Relaxed surfaces of Li6Pt2N3 (Amm2)

Miller indices refer to the conventional cell with roughly a = 3.7 Å, b = 11.4 Å, c = 6.5 Å. A slab's termination, or an adsorbate's site, needn't be the most stable one. Unless it was free, the lattice is the bulk crystal's, which may come from another functional.

A (001) slab (18 Li, 9 N and 6 Pt atoms), relaxed in RPBE with the first 11 atoms held:
33
Lattice="3.7762 0 0 0 11.6104 0 0 0 23.1862" pbc="T T F"
Li 0 4.488 10.423
Li 0 7.122 10.423
Li 0 0 10.825
N 0 2.044 11.655
Pt 1.888 2.046 11.655
N 0 9.566 11.655
Pt 1.888 9.565 11.655
N 0 5.805 11.965
Li 1.888 5.805 12.037
Li 0 3.911 12.763
Li 0 7.7 12.763
Li 0 1.55 7.366
Li 0 10.06 7.366
Li 0 5.805 7.689
N 0 3.689 8.203
Pt 1.888 3.682 8.204
N 0 7.921 8.203
Pt 1.888 7.929 8.204
N 0 0 8.612
Li 1.888 0 8.751
Li 0 1.937 9.555
Li 0 9.673 9.555
Li 0 1.374 13.706
Li 0 10.236 13.706
Li 0 5.805 14.429
N 0 3.585 14.972
Pt 1.888 3.565 14.959
N 0 8.026 14.972
Pt 1.888 8.045 14.959
N 0 0 15.143
Li 1.888 0 15.136
Li 0 1.705 16.077
Li 0 9.906 16.077

A (001) slab (18 Li, 9 N and 6 Pt atoms), relaxed in RPBE with the first 14 atoms held:
33
Lattice="3.7762 0 0 0 11.6104 0 0 0 23.1862" pbc="T T F"
Li 0 1.55 6.116
Li 0 10.06 6.116
Li 0 5.805 6.439
N 0 3.689 6.953
Pt 1.888 3.682 6.954
N 0 7.921 6.953
Pt 1.888 7.929 6.954
N 0 0 7.362
Li 1.888 0 7.501
Li 0 1.937 8.305
Li 0 9.673 8.305
Li 0 4.488 9.173
Li 0 7.122 9.173
Li 0 0 9.575
N 0 2.133 10.4
Pt 1.888 2.128 10.389
N 0 9.478 10.4
Pt 1.888 9.482 10.389
N 0 5.805 10.576
Li 1.888 5.805 10.713
Li 0 4.168 11.702
Li 0 7.443 11.702
Li 0 1.398 12.409
Li 0 10.213 12.409
N 0 0 13.824
Li 1.888 0 13.81
N 0 3.642 13.9
Pt 1.888 3.633 13.892
N 0 7.968 13.9
Pt 1.888 7.977 13.892
Li 0 5.805 14.11
Li 0 1.675 14.81
Li 0 9.935 14.81

A (001) slab (18 Li, 9 N and 6 Pt atoms), relaxed in RPBE with the first 19 atoms held:
33
Lattice="3.7762 0 0 0 11.6104 0 0 0 23.1862" pbc="T T F"
Li 0 1.705 5.859
Li 0 9.906 5.859
N 0 0 6.793
Li 1.888 0 6.8
N 0 3.585 6.964
Pt 1.888 3.565 6.977
N 0 8.026 6.964
Pt 1.888 8.045 6.977
Li 0 5.805 7.507
Li 0 1.374 8.23
Li 0 10.236 8.23
Li 0 3.911 9.173
Li 0 7.7 9.173
Li 1.888 5.805 9.899
N 0 5.805 9.971
N 0 2.044 10.281
Pt 1.888 2.046 10.281
N 0 9.566 10.281
Pt 1.888 9.565 10.281
Li 0 0 10.994
Li 0 4.452 11.51
Li 0 7.159 11.51
Li 0 1.895 12.377
Li 0 9.716 12.377
Li 1.888 0 13.164
N 0 0 13.323
N 0 3.675 13.73
Pt 1.888 3.668 13.728
N 0 7.936 13.73
Pt 1.888 7.942 13.728
Li 0 5.805 14.226
Li 0 1.547 14.57
Li 0 10.063 14.57

A (001) slab with O added as an adsorbate (36 Li, 18 N, 1 O and 12 Pt atoms), relaxed in RPBE with the first 38 atoms held:
67
Lattice="7.5523 0 0 0 11.6104 0 0 0 23.1862" pbc="T T F"
Li 0 1.705 5.859
Li 3.776 1.705 5.859
Li 0 9.906 5.859
Li 3.776 9.906 5.859
N 0 0 6.793
Li 1.888 0 6.8
N 3.776 0 6.793
Li 5.664 0 6.8
N 0 3.585 6.964
Pt 1.888 3.565 6.977
N 3.776 3.585 6.964
Pt 5.664 3.565 6.977
N 0 8.026 6.964
Pt 1.888 8.045 6.977
N 3.776 8.026 6.964
Pt 5.664 8.045 6.977
Li 0 5.805 7.507
Li 3.776 5.805 7.507
Li 0 1.374 8.23
Li 3.776 1.374 8.23
Li 0 10.236 8.23
Li 3.776 10.236 8.23
Li 0 3.911 9.173
Li 3.776 3.911 9.173
Li 0 7.7 9.173
Li 3.776 7.7 9.173
Li 1.888 5.805 9.899
Li 5.664 5.805 9.899
N 0 5.805 9.971
N 3.776 5.805 9.971
N 0 2.044 10.281
Pt 1.888 2.046 10.281
N 3.776 2.044 10.281
Pt 5.664 2.046 10.281
N 0 9.566 10.281
Pt 1.888 9.565 10.281
N 3.776 9.566 10.281
Pt 5.664 9.565 10.281
Li 3.836 0 11.097
Li 7.493 0 11.097
Li 3.783 4.47 11.522
Li 7.545 4.47 11.522
Li 3.782 7.142 11.521
Li 7.547 7.142 11.521
Li 3.914 1.913 12.529
Li 7.414 1.913 12.529
Li 3.916 9.698 12.53
Li 7.412 9.698 12.53
Li 1.888 -0.001 13.076
N 3.813 0.001 13.166
N 7.515 0.001 13.166
Li 5.664 0.004 13.471
Pt 1.888 3.749 13.673
N 3.777 3.774 13.675
Pt 5.664 3.804 13.666
N 7.551 3.774 13.675
N 3.777 7.837 13.674
Pt 5.664 7.807 13.666
N 7.551 7.837 13.674
Pt 1.888 7.861 13.67
Li 0.012 5.806 14.29
Li 3.765 5.806 14.29
Li 0.56 1.176 14.804
Li 3.216 1.176 14.804
Li 0.558 10.442 14.806
Li 3.219 10.442 14.806
O 1.888 0.002 15.318

A (001) slab with O added as an adsorbate (36 Li, 18 N, 1 O and 12 Pt atoms), relaxed in RPBE with the first 38 atoms held:
67
Lattice="7.5523 0 0 0 11.6104 0 0 0 23.1862" pbc="T T F"
Li 0 1.705 5.859
Li 3.776 1.705 5.859
Li 0 9.906 5.859
Li 3.776 9.906 5.859
N 0 0 6.793
Li 1.888 0 6.8
N 3.776 0 6.793
Li 5.664 0 6.8
N 0 3.585 6.964
Pt 1.888 3.565 6.977
N 3.776 3.585 6.964
Pt 5.664 3.565 6.977
N 0 8.026 6.964
Pt 1.888 8.045 6.977
N 3.776 8.026 6.964
Pt 5.664 8.045 6.977
Li 0 5.805 7.507
Li 3.776 5.805 7.507
Li 0 1.374 8.23
Li 3.776 1.374 8.23
Li 0 10.236 8.23
Li 3.776 10.236 8.23
Li 0 3.911 9.173
Li 3.776 3.911 9.173
Li 0 7.7 9.173
Li 3.776 7.7 9.173
Li 1.888 5.805 9.899
Li 5.664 5.805 9.899
N 0 5.805 9.971
N 3.776 5.805 9.971
N 0 2.044 10.281
Pt 1.888 2.046 10.281
N 3.776 2.044 10.281
Pt 5.664 2.046 10.281
N 0 9.566 10.281
Pt 1.888 9.565 10.281
N 3.776 9.566 10.281
Pt 5.664 9.565 10.281
Li 0 0 10.974
Li 3.776 0.012 10.971
Li 0 4.427 11.496
Li 3.776 4.481 11.504
Li 0 7.089 11.515
Li 3.776 7.185 11.504
Li 0 9.557 12.342
Li 3.776 1.902 12.403
Li 3.776 9.777 12.426
Li 0 1.851 12.481
N 0 11.429 12.98
N 3.776 0.047 13.447
Li 1.858 0.084 13.367
Li 5.694 0.084 13.367
N 3.776 3.741 13.744
N 0 3.794 13.698
Pt 1.893 3.758 13.74
Pt 5.659 3.758 13.74
N 0 7.933 13.774
Pt 1.889 7.949 13.782
Pt 5.663 7.949 13.782
N 3.776 7.961 13.775
Li 0 5.858 14.271
Li 3.776 5.855 14.27
O 0 0.379 14.448
Li 3.776 1.634 14.635
Li 0 10.122 14.559
Li 3.776 10.076 14.648
Li 0 2.138 14.972

A (001) slab with O2H added as an adsorbate (1 H, 36 Li, 18 N, 2 O and 12 Pt atoms), relaxed in RPBE with the first 38 atoms held:
69
Lattice="7.5523 0 0 0 11.6104 0 0 0 23.1862" pbc="T T F"
Li 0 1.705 5.859
Li 3.776 1.705 5.859
Li 0 9.906 5.859
Li 3.776 9.906 5.859
N 0 0 6.793
Li 1.888 0 6.8
N 3.776 0 6.793
Li 5.664 0 6.8
N 0 3.585 6.964
Pt 1.888 3.565 6.977
N 3.776 3.585 6.964
Pt 5.664 3.565 6.977
N 0 8.026 6.964
Pt 1.888 8.045 6.977
N 3.776 8.026 6.964
Pt 5.664 8.045 6.977
Li 0 5.805 7.507
Li 3.776 5.805 7.507
Li 0 1.374 8.23
Li 3.776 1.374 8.23
Li 0 10.236 8.23
Li 3.776 10.236 8.23
Li 0 3.911 9.173
Li 3.776 3.911 9.173
Li 0 7.7 9.173
Li 3.776 7.7 9.173
Li 1.888 5.805 9.899
Li 5.664 5.805 9.899
N 0 5.805 9.971
N 3.776 5.805 9.971
N 0 2.044 10.281
Pt 1.888 2.046 10.281
N 3.776 2.044 10.281
Pt 5.664 2.046 10.281
N 0 9.566 10.281
Pt 1.888 9.565 10.281
N 3.776 9.566 10.281
Pt 5.664 9.565 10.281
Li 0.068 11.607 10.634
Li 3.91 11.586 11.13
Li 0.03 4.408 11.511
Li 3.785 4.518 11.535
Li 0.021 7.124 11.531
Li 3.796 7.193 11.506
Li 3.831 1.933 12.431
Li 7.11 1.734 12.533
Li 7.316 9.756 12.459
Li 3.855 9.771 12.74
Li 1.852 0.137 12.993
N 3.789 0.113 13.139
N 7.495 11.551 13.613
N 0.023 3.694 13.727
Pt 1.907 3.714 13.722
N 3.798 3.762 13.707
Pt 5.69 3.751 13.718
Pt 1.932 7.808 13.66
N 3.812 7.778 13.653
Pt 5.694 7.799 13.67
N 0.037 7.851 13.68
Li 5.459 11.531 14.216
Li 0.057 5.794 14.255
Li 3.776 5.791 14.308
Li 0.271 1.571 14.844
Li 3.964 1.812 14.814
Li 0.248 9.836 14.774
O 1.041 11.508 14.759
Li 3.057 11.179 14.979
O 4.507 0.409 15.909
H 4.762 0.408 16.841

A (001) slab with O2H added as an adsorbate (1 H, 36 Li, 18 N, 2 O and 12 Pt atoms), relaxed in RPBE with the first 38 atoms held:
69
Lattice="7.5523 0 0 0 11.6104 0 0 0 23.1862" pbc="T T F"
Li 0 1.705 5.859
Li 3.776 1.705 5.859
Li 0 9.906 5.859
Li 3.776 9.906 5.859
N 0 0 6.793
Li 1.888 0 6.8
N 3.776 0 6.793
Li 5.664 0 6.8
N 0 3.585 6.964
Pt 1.888 3.565 6.977
N 3.776 3.585 6.964
Pt 5.664 3.565 6.977
N 0 8.026 6.964
Pt 1.888 8.045 6.977
N 3.776 8.026 6.964
Pt 5.664 8.045 6.977
Li 0 5.805 7.507
Li 3.776 5.805 7.507
Li 0 1.374 8.23
Li 3.776 1.374 8.23
Li 0 10.236 8.23
Li 3.776 10.236 8.23
Li 0 3.911 9.173
Li 3.776 3.911 9.173
Li 0 7.7 9.173
Li 3.776 7.7 9.173
Li 1.888 5.805 9.899
Li 5.664 5.805 9.899
N 0 5.805 9.971
N 3.776 5.805 9.971
N 0 2.044 10.281
Pt 1.888 2.046 10.281
N 3.776 2.044 10.281
Pt 5.664 2.046 10.281
N 0 9.566 10.281
Pt 1.888 9.565 10.281
N 3.776 9.566 10.281
Pt 5.664 9.565 10.281
Li 3.92 0.008 11.083
Li 7.408 0.008 11.083
Li 3.778 4.463 11.518
Li 7.55 4.463 11.518
Li 3.784 7.135 11.525
Li 7.545 7.135 11.525
Li 3.89 1.903 12.517
Li 7.439 1.903 12.517
Li 3.901 9.697 12.451
Li 7.428 9.697 12.451
Li 1.888 11.597 12.76
N 0.02 11.588 13.226
N 3.756 11.588 13.226
Li 5.664 11.597 13.385
N -0.001 3.777 13.664
Pt 1.888 3.766 13.659
N 3.777 3.777 13.664
Pt 5.664 3.8 13.657
N -0.001 7.881 13.703
Pt 1.888 7.884 13.697
N 3.777 7.881 13.703
Pt 5.664 7.869 13.705
Li 3.782 5.815 14.271
Li 7.546 5.815 14.271
Li 0.423 10.234 14.656
Li 3.353 10.234 14.656
Li 0.501 1.233 14.756
Li 3.275 1.233 14.756
O 1.888 0.725 16.01
O 1.888 10.814 15.986
H 1.888 10.631 16.942

A (001) slab with O2H added as an adsorbate (1 H, 36 Li, 18 N, 2 O and 12 Pt atoms), relaxed in RPBE with the first 38 atoms held:
69
Lattice="7.5523 0 0 0 11.6104 0 0 0 23.1862" pbc="T T F"
Li 0 1.705 5.859
Li 3.776 1.705 5.859
Li 0 9.906 5.859
Li 3.776 9.906 5.859
N 0 0 6.793
Li 1.888 0 6.8
N 3.776 0 6.793
Li 5.664 0 6.8
N 0 3.585 6.964
Pt 1.888 3.565 6.977
N 3.776 3.585 6.964
Pt 5.664 3.565 6.977
N 0 8.026 6.964
Pt 1.888 8.045 6.977
N 3.776 8.026 6.964
Pt 5.664 8.045 6.977
Li 0 5.805 7.507
Li 3.776 5.805 7.507
Li 0 1.374 8.23
Li 3.776 1.374 8.23
Li 0 10.236 8.23
Li 3.776 10.236 8.23
Li 0 3.911 9.173
Li 3.776 3.911 9.173
Li 0 7.7 9.173
Li 3.776 7.7 9.173
Li 1.888 5.805 9.899
Li 5.664 5.805 9.899
N 0 5.805 9.971
N 3.776 5.805 9.971
N 0 2.044 10.281
Pt 1.888 2.046 10.281
N 3.776 2.044 10.281
Pt 5.664 2.046 10.281
N 0 9.566 10.281
Pt 1.888 9.565 10.281
N 3.776 9.566 10.281
Pt 5.664 9.565 10.281
Li 7.387 11.608 10.957
Li 3.95 0.027 11.107
Li 3.794 4.437 11.491
Li 0.034 4.478 11.507
Li 3.755 7.095 11.538
Li 7.532 7.103 11.522
Li 3.766 9.665 12.42
Li 7.543 9.592 12.516
Li 1.87 0.012 12.622
Li 0.008 1.874 12.554
Li 3.895 1.872 12.764
N 7.519 11.472 13.053
N 3.711 11.508 13.196
Li 5.59 11.462 13.37
N 0.063 3.938 13.631
Pt 1.854 7.833 13.636
N 7.522 7.828 13.646
Pt 1.965 3.938 13.659
N 3.841 3.896 13.659
Pt 5.716 3.899 13.655
N 3.746 7.875 13.662
Pt 5.638 7.854 13.66
O 0.65 0.804 14.083
Li 0.008 5.892 14.301
Li 3.794 5.896 14.305
Li 3.488 9.978 14.731
Li 2.701 0.625 14.786
Li 0.722 10.656 14.847
Li 0.099 2.354 14.924
O 2.292 10.799 15.956
H 2.32 10.604 16.9

A (001) slab (36 Li, 18 N and 12 Pt atoms), relaxed in RPBE with the first 38 atoms held:
66
Lattice="7.5523 0 0 0 11.6104 0 0 0 23.1862" pbc="T T F"
Li 0 1.705 5.859
Li 3.776 1.705 5.859
Li 0 9.906 5.859
Li 3.776 9.906 5.859
N 0 0 6.793
Li 1.888 0 6.8
N 3.776 0 6.793
Li 5.664 0 6.8
N 0 3.585 6.964
Pt 1.888 3.565 6.977
N 3.776 3.585 6.964
Pt 5.664 3.565 6.977
N 0 8.026 6.964
Pt 1.888 8.045 6.977
N 3.776 8.026 6.964
Pt 5.664 8.045 6.977
Li 0 5.805 7.507
Li 3.776 5.805 7.507
Li 0 1.374 8.23
Li 3.776 1.374 8.23
Li 0 10.236 8.23
Li 3.776 10.236 8.23
Li 0 3.911 9.173
Li 3.776 3.911 9.173
Li 0 7.7 9.173
Li 3.776 7.7 9.173
Li 1.888 5.805 9.899
Li 5.664 5.805 9.899
N 0 5.805 9.971
N 3.776 5.805 9.971
N 0 2.044 10.281
Pt 1.888 2.046 10.281
N 3.776 2.044 10.281
Pt 5.664 2.046 10.281
N 0 9.566 10.281
Pt 1.888 9.565 10.281
N 3.776 9.566 10.281
Pt 5.664 9.565 10.281
Li 3.788 -0.001 11.004
Li 7.541 -0.001 11.004
Li 3.778 4.454 11.506
Li 7.551 4.454 11.506
Li 0 7.134 11.518
Li 3.777 7.134 11.518
Li 3.779 1.913 12.381
Li 7.549 1.913 12.381
Li 3.781 9.698 12.381
Li 7.548 9.698 12.381
Li 5.664 -0.001 13.173
Li 1.888 11.608 13.159
N 0.001 0 13.325
N 3.776 0 13.325
N 0 3.687 13.751
Pt 1.888 3.682 13.759
N 3.776 3.687 13.751
Pt 5.664 3.684 13.757
N 0 7.926 13.752
Pt 1.888 7.931 13.759
N 3.776 7.926 13.752
Pt 5.664 7.929 13.758
Li 0.004 5.806 14.288
Li 3.772 5.806 14.288
Li 0.009 1.538 14.579
Li 3.767 1.538 14.579
Li 0.008 10.071 14.579
Li 3.768 10.071 14.579

A (122) slab (30 Li, 15 N and 10 Pt atoms), relaxed in r2SCAN with the first 20 atoms held:
55
Lattice="6.5029 0 0 3.206 9.349 0 0 0 24.964" pbc="T T F"
Pt 4.553 0.856 10.474
Li 6.139 7.854 10.493
Li 8.775 7.602 10.83
N 4.257 7.456 11.024
Pt 7.577 5.043 11.125
N 4.555 2.353 11.596
Li 7.171 2.276 11.699
N 7.577 6.541 12.246
Li 4.225 8.92 12.189
Li 5.472 6.504 12.294
Li 3.204 6.352 12.497
Li 2.933 1.499 12.736
Pt 4.553 3.85 12.717
Li 5.569 1.247 13.073
N 1.051 1.102 13.267
Pt 7.577 8.037 13.368
N 4.555 5.347 13.839
Li 7.171 5.27 13.942
Li 1.019 2.566 14.432
N 4.371 0.186 14.489
Li 3.4 5.475 7.192
N 7.857 5.668 7.314
Li 9.155 9.273 7.479
Li 6.041 4.835 7.896
N 1.153 0.48 7.996
Li 6.075 9.094 8.051
Li 3.815 2.629 8.184
Pt 7.809 7.239 8.195
N 4.209 4.399 8.655
Li 2.167 4.544 8.681
Pt 1.185 2.023 8.972
N 7.781 8.772 9.286
Li 3.821 8.789 9.646
Li 4.24 5.956 9.823
Li 5.501 3.535 9.957
N 7.61 3.543 10.042
Li 3.19 3.455 10.445
Li 2.294 0.005 14.603
Li 3.223 9.263 14.67
Li 2.935 4.419 14.867
Li 5.576 4.096 15.107
Pt 4.305 6.74 15.065
Pt 4.369 1.699 15.595
N 7.573 4.06 15.584
N 3.854 8.178 16.306
Li 8.139 8.564 16.416
Li 7.383 5.709 16.525
N 4.391 3.214 16.696
Li 2.442 3.375 16.833
Li 6.399 3.06 16.89
Pt 5.576 7.491 17.172
Pt 4.698 5.02 17.254
N 7.374 7.292 17.8
Li 2.887 7.126 17.85
Li 6.467 6.112 19.033

A (102) slab (30 Li, 15 N and 10 Pt atoms), relaxed in r2SCAN with the first 22 atoms held:
55
Lattice="7.5023 0 0 0.992 7.4364 0 0 0 26.7772" pbc="T T F"
Li 3.673 1.577 11.315
Li 6.446 4.004 11.315
Pt 0.915 1.997 11.706
Pt 6.394 6.794 11.706
Li 3.82 4.206 11.999
Li 1.228 5.185 12.03
Li 3.192 6.905 12.03
Li 5.639 2.129 12.334
N 4.468 0.423 12.928
N 7.485 3.064 12.928
N 2.86 5.303 13.173
Li 1.807 3.708 13.759
Li 4.58 6.135 13.759
Pt 3.536 1.488 14.151
Pt 6.551 4.128 14.151
Li 1.955 6.337 14.443
Li 0.334 1.599 14.474
Li 6.865 7.316 14.474
Li 3.773 4.26 14.779
N 2.602 2.554 15.373
N 5.619 5.195 15.373
N 0.994 7.434 15.617
Li 5.045 0.537 7.265
Li 7.295 2.507 7.265
Li 1.468 6.893 7.695
N 1.39 3.444 8.122
N 4.897 6.514 8.122
N 6.737 0.874 8.217
Li 0.906 1.732 8.924
Li 6.658 6.767 8.924
Pt 0.712 4.644 9.274
Pt 3.797 7.345 9.274
Li 5.74 2.012 9.507
Li 3.045 3.124 9.509
Li 4.995 4.831 9.509
Li 7.493 0.011 10.099
N 1.828 0.895 10.515
N 7.366 5.743 10.515
N 4.716 3.182 10.65
Li 1.738 0.55 16.171
Li 7.72 5.787 16.171
Pt 1.557 3.414 16.662
Pt 4.904 6.345 16.662
Li 3.61 1.763 16.958
Li 6.269 4.091 16.958
Li 6.933 0.65 17.235
Li 2.579 5.624 17.64
N 3.146 0.063 17.941
N 8.015 4.327 17.941
Pt 1.53 0.507 18.874
Pt 7.79 5.987 18.874
Li 4.815 0.035 19.096
Li 7.823 2.668 19.096
N 7.057 0.509 19.255
Li 1.299 7.086 20.848

A (031) slab (48 Li, 24 N and 16 Pt atoms), relaxed in r2SCAN with the first 36 atoms held:
88
Lattice="3.7412 0 0 0 22.4215 0 0 0 27.2253" pbc="T T F"
N 0 7.27 11.98
Pt 1.871 7.27 11.981
N 0 18.481 11.98
Pt 1.871 18.481 11.981
N 0 3.75 12.249
N 0 10.883 12.193
Pt 1.871 10.884 12.193
N 0 14.961 12.249
N 0 22.094 12.193
Pt 1.871 22.095 12.193
Li 1.871 3.805 12.281
Li 1.871 15.016 12.281
Li 0 1.789 12.616
Li 0 12.999 12.616
Li 0 5.583 13.317
Li 0 16.794 13.317
Li 0 8.682 13.613
Li 0 19.893 13.613
Li 0 3.492 14.232
Li 0 14.703 14.232
Li 0 10.927 14.299
Li 0 22.138 14.299
N 0 1.639 15.231
Pt 1.871 1.638 15.232
N 0 12.849 15.231
Pt 1.871 12.849 15.232
N 0 5.251 15.444
Pt 1.871 5.252 15.444
N 0 16.462 15.444
Pt 1.871 16.463 15.444
N 0 9.329 15.501
Li 1.871 9.384 15.532
N 0 20.54 15.501
Li 1.871 20.595 15.532
Li 0 7.368 15.868
Li 0 18.578 15.868
Li 0 19.031 7.749
Li 0 3.562 7.808
Li 0 11.013 7.766
Li 0 15.009 7.923
Li 0 22.076 7.872
Li 0 7.622 8.605
N 0 16.971 8.64
Pt 1.871 16.977 8.634
N 0 1.656 8.672
Pt 1.871 1.65 8.661
N 0 13.024 8.667
Pt 1.871 13.032 8.668
N 0 5.372 8.823
Pt 1.871 5.358 8.829
N 0 9.549 8.991
Li 1.871 9.53 8.994
N 0 20.518 9.037
Li 1.871 20.566 9.149
Li 0 18.647 9.87
Li 0 0.053 10.097
Li 0 11.245 10.059
Li 0 3.065 10.387
Li 0 14.107 10.468
Li 0 9.017 10.857
Li 0 5.404 10.973
Li 0 16.5 10.975
Li 0 20.418 11.071
Li 0 11.182 16.603
Li 0 22.353 16.554
Li 0 3.014 16.869
Li 0 14.129 16.863
Li 0 5.374 17.548
Li 0 9.06 17.477
Li 0 16.419 17.493
Li 0 20.278 17.729
Pt 1.871 18.239 18.49
N 0 18.262 18.502
Pt 1.871 22.331 18.641
Li 1.871 3.744 18.668
N 0 3.769 18.666
N 0 14.819 18.659
Li 1.871 14.83 18.675
N 0 22.32 18.66
N 0 7.259 18.775
Pt 1.871 7.265 18.797
Pt 1.871 10.845 18.791
N 0 10.855 18.784
Li 0 1.942 19.282
Li 0 12.983 19.269
Li 0 16.419 19.746
Li 0 5.298 19.816
Li 0 9.064 19.889

A (120) slab (48 Li, 24 N and 16 Pt atoms), relaxed in r2SCAN with the first 32 atoms held:
88
Lattice="6.4573 0 0 0 13.5439 0 0 0 26.6938" pbc="T T F"
Li 1.887 6.241 11.247
Li 5.116 13.013 11.247
N 4.018 6.376 11.336
N 0.789 13.148 11.336
Li 1.175 3.672 11.788
Li 4.404 10.444 11.788
N 4.018 0.967 12.239
N 0.789 7.739 12.239
Li 1.887 1.102 12.329
Li 5.116 7.874 12.329
Li 6.059 1.551 12.626
Li 2.831 8.323 12.626
Pt 4.018 5.342 12.895
Pt 0.79 12.114 12.895
N 1.112 2.638 13.347
Li 3.233 2.638 13.347
Li 0.005 9.41 13.347
N 4.341 9.41 13.347
Pt 0.79 6.707 13.799
Pt 4.018 13.479 13.799
Li 6.059 3.726 14.068
Li 2.831 10.498 14.068
Li 1.887 4.174 14.365
Li 5.116 10.946 14.365
N 4.018 4.31 14.454
N 0.789 11.081 14.454
Li 1.175 1.605 14.906
Li 4.404 8.377 14.906
N 0.789 5.672 15.358
Li 5.116 5.807 15.447
N 4.018 12.444 15.358
Li 1.887 12.579 15.447
N 2.258 12.378 7.09
Li 1.566 0.635 7.235
Li 4.504 6.32 7.436
Li 5.948 9.08 7.383
Pt 3.631 3.953 7.613
Pt 1.357 11.03 7.807
Li 5.156 1.754 8.127
N 4.427 8.188 8.1
Li 2.557 8.812 8.197
N 0.58 1.827 8.399
Li 3.757 12.147 8.438
Li 1.797 5.541 8.622
N 0.747 9.745 9.021
N 4.349 3.238 9.215
Li 1.978 2.989 9.285
Li 6.284 3.6 9.323
Li 4.852 9.785 9.434
Pt 4.134 7.304 9.732
Pt 0.694 0.703 9.843
Li 6.256 11.625 9.921
N 1.217 4.717 10.185
N 4.215 11.505 10.188
Li 2.44 10.655 10.26
Li 3.305 4.618 10.36
Pt 0.734 8.736 10.617
Pt 4.025 2.058 10.676
Li 6.084 5.718 10.782
Li 2.913 12.959 10.874
Li 6.142 12.633 15.819
Li 2.855 6.331 15.912
Pt 0.796 9.991 16.018
Pt 3.963 3.312 16.077
Li 0.076 7.431 16.334
Li 5.669 1.393 16.434
N 0.987 0.544 16.505
N 4.445 7.332 16.509
Li 3.027 0.423 16.773
Pt 3.922 11.346 16.851
Pt 0.905 4.744 16.961
Li 1.624 2.264 17.259
Li 3.056 8.448 17.371
Li 5.207 9.059 17.409
N 1.121 8.811 17.479
N 3.975 2.304 17.673
Li 5.025 6.508 18.071
N 3.809 10.221 18.295
Li 0.528 13.446 18.256
Li 5.786 3.236 18.497
N 1.198 3.861 18.593
Li 1.927 10.295 18.567
Pt 4.586 1.019 18.887
Pt 0.402 8.096 19.08
Li 2.719 2.969 19.31
Li 1.276 5.729 19.257
Li 4.795 11.413 19.459
N 5.487 13.215 19.604

A (231) slab (42 Li, 21 N and 14 Pt atoms), relaxed in r2SCAN with the first 31 atoms held:
77
Lattice="7.5023 0 0 0.0787 11.2105 0 0 0 25.4224" pbc="T T F"
Li 3.914 3.517 10.661
Li 3.908 10.952 10.695
N 3.035 1.67 11.16
Pt 6.824 7.275 11.161
Li 6.54 3.812 11.31
N 2.875 5.284 11.266
N 2.855 9.362 11.294
Pt 6.666 10.89 11.266
Li 2.523 7.403 11.477
Li 1.942 11.201 11.827
Li 1.629 3.091 11.974
Li 1.051 5.341 12.316
Li 1.135 9.116 12.283
Pt 3.966 1.663 12.782
N 0.256 7.269 12.781
N 7.5 3.75 12.916
Pt 3.809 5.278 12.887
Li 3.761 9.411 12.932
N 0.096 10.883 12.888
Li 7.168 1.791 13.099
Li 6.587 5.59 13.448
Li 6.353 8.69 13.596
Li 5.78 3.504 13.904
Li 5.774 10.939 13.938
N 4.9 1.657 14.403
Pt 1.187 7.262 14.403
N 4.741 5.271 14.509
N 4.721 9.349 14.537
Pt 1.03 10.877 14.509
Li 0.903 3.799 14.553
Li 4.389 7.39 14.72
Li 2.709 8.537 7.141
Li 1.247 3.436 7.569
Li 7.505 10.919 7.574
Li 2.28 11.008 7.736
Li 0.559 7.369 7.898
N 1.171 9.318 7.929
N 1.087 5.341 8.037
Pt 5.206 7.819 8.033
N 0.982 1.508 8.06
Li 4.216 4.137 8.275
Pt 4.876 10.246 8.266
Li 6.763 5.065 8.892
Li 6.928 2.318 9.098
Li 7.223 9.238 9.262
N 6.047 7.031 9.487
Pt 2.051 1.661 9.552
Li 4.754 1.771 9.615
N 5.523 3.66 9.568
Pt 2.017 5.306 9.598
Li 2.176 9.274 9.556
N 5.758 11.14 9.669
Li 4.783 5.605 10.252
Li 4.583 8.679 10.529
Li 3.207 2.774 14.935
Li 2.835 9.074 15.161
Li 3.826 11.198 15.198
Li 2.931 5.255 15.39
Pt 5.87 1.738 15.993
Pt 5.834 5.44 16.036
N 2.162 7.11 15.976
N 1.928 11.131 16.156
N 2.129 3.698 16.258
Li 5.261 9.135 16.357
Li 1.599 1.882 16.8
Li 0.39 7.545 16.963
Li 3.925 3.636 17.074
Li 0.109 3.699 17.067
Li 1.586 5.363 17.226
Li 7.548 11.166 17.173
N 7.065 1.824 17.332
Pt 3.445 7.489 17.313
N 7.1 5.695 17.359
Pt 2.109 9.764 17.432
N 4.892 8.225 18.217
Li 5.787 6.561 18.5
Li 4.042 9.691 19.009
